Relaxed structures: In0.5Ga0.5As/Al0.375Ga0.625As0.6875Sb0.3125 on AlAs(001)

Each layer is strained to the substrate's lattice, and an alloy is one quasirandom cell.

Bulk Al0.375Ga0.625As0.6875Sb0.3125, strained in its (001) plane (6 Al, 11 As, 10 Ga and 5 Sb atoms), relaxed in r2SCAN+rVV10:
32
Lattice="8.0115 0 0 0 8.0115 0 0 0 11.8643" pbc="T T T"
Ga 4.011 4.002 0.561
Ga 0.005 4.141 0.621
Al 7.906 7.887 0.727
Ga 4.08 8.009 0.659
Sb 2.013 4.04 2.212
Sb 6.009 4.023 2.205
Sb 2.004 7.983 2.229
As 5.996 7.96 2.227
Al 6.109 1.893 3.701
Al 1.876 2.01 3.813
Ga 5.992 6.066 3.802
Ga 2.027 6.008 3.89
Sb 4.023 2.002 5.262
As 7.969 1.988 5.297
As 4.029 6.036 5.277
As 7.997 6.02 5.263
Al 7.996 4.02 6.706
Al 8.01 7.995 6.723
Ga 4.022 4.114 6.758
Al 4.01 7.917 6.794
As 2.005 4.038 8.157
As 6.011 4.042 8.159
As 1.999 7.979 8.157
As 6.017 7.98 8.162
Ga 2.09 1.992 9.538
Ga 5.944 2.009 9.52
Ga 2.001 6.023 9.63
Ga 6.011 6.009 9.615
As 4.031 1.981 11.03
As 4.02 6.027 11.047
As 7.998 6.044 11.022
Sb 8.009 1.993 11.065

A superlattice of the two layers (9 Al, 39 As, 27 Ga, 12 In and 9 Sb atoms), relaxed in r2SCAN:
96
Lattice="8.0115 0 0 0 8.0115 0 0 0 35.9942" pbc="T T T"
Ga 7.956 4.051 0.635
Ga 4.049 4.097 0.742
In 7.991 7.988 0.739
Ga 4.034 7.922 0.799
As 1.973 4.033 2.022
As 6.028 4.102 2.166
As 2.097 8 2.215
As 5.921 7.908 2.309
In 2.047 2.072 3.73
Ga 5.991 5.96 3.747
In 5.978 2.042 3.759
In 2.013 5.953 3.768
As 7.897 5.998 5.222
As 0.016 1.997 5.313
As 4.114 5.898 5.3
As 4.004 2.117 5.429
Ga 4.052 4.049 6.877
In 7.978 4.029 6.888
In 4.041 7.975 6.868
In 7.967 7.973 6.89
As 2.116 4.108 8.331
As 5.905 4.008 8.45
As 2.005 7.902 8.454
As 5.996 0.01 8.573
In 2.039 2.038 9.896
Ga 5.962 2.05 9.916
Ga 2.049 5.963 9.888
Ga 5.975 5.974 9.899
As 0.007 5.894 11.233
As 7.907 2.123 11.351
As 4.01 5.996 11.363
As 4.102 2.007 11.472
Ga 4.022 4.034 12.835
Ga 7.977 4.051 12.818
Ga 4.052 7.975 12.812
In 7.977 7.976 12.773
As 2.097 0.011 14.22
As 1.993 4.005 14.193
As 6 4.116 14.273
As 5.925 7.906 14.348
In 6.001 2.027 15.813
In 2.037 6.018 15.828
Ga 5.968 5.989 15.829
In 2.022 2.001 15.853
As 7.905 6.043 17.294
As 4.107 6.013 17.404
As 4.034 1.994 17.486
As 7.996 1.991 17.453
Ga 7.994 4.073 18.716
Ga 4.033 4.023 18.812
Al 7.897 7.967 18.801
Ga 4.115 7.994 18.881
Sb 1.971 4.045 20.351
Sb 6.051 4.01 20.391
Sb 1.976 7.967 20.351
As 6.047 7.973 20.391
Al 6.122 1.884 21.876
Al 1.868 1.999 21.933
Ga 6.023 6.073 21.947
Ga 1.995 6.009 22.029
Sb 4.01 1.998 23.388
As 7.985 1.985 23.447
As 4.025 6.035 23.384
As 7.996 6.021 23.427
Al 7.997 4.016 24.845
Ga 4.016 4.115 24.873
Al 4.005 7.91 24.91
Al 0.001 7.998 24.864
As 2.006 4.038 26.278
As 6.004 4.039 26.277
As 2.001 7.976 26.277
As 6.012 7.979 26.277
Ga 2.085 1.988 27.65
Ga 5.94 2.004 27.634
Ga 1.999 6.022 27.742
Ga 6.01 6.009 27.726
As 4.024 1.973 29.128
As 4.015 6.033 29.147
As 7.998 6.041 29.135
Sb 8.007 1.994 29.178
Ga 4.006 3.999 30.494
Ga 0.009 4.141 30.603
Ga 4.067 8.01 30.624
Al 7.909 7.885 30.7
Sb 5.981 4.024 32.142
Sb 2.039 4.029 32.167
Sb 2.002 7.987 32.211
As 5.986 7.956 32.176
Al 6.088 1.896 33.628
Ga 5.957 6.061 33.739
Al 1.899 2.019 33.794
Ga 2.062 5.993 33.844
As 7.988 5.96 35.12
Sb 4.051 1.98 35.25
As 7.943 2.069 35.186
As 4.038 6.031 35.271
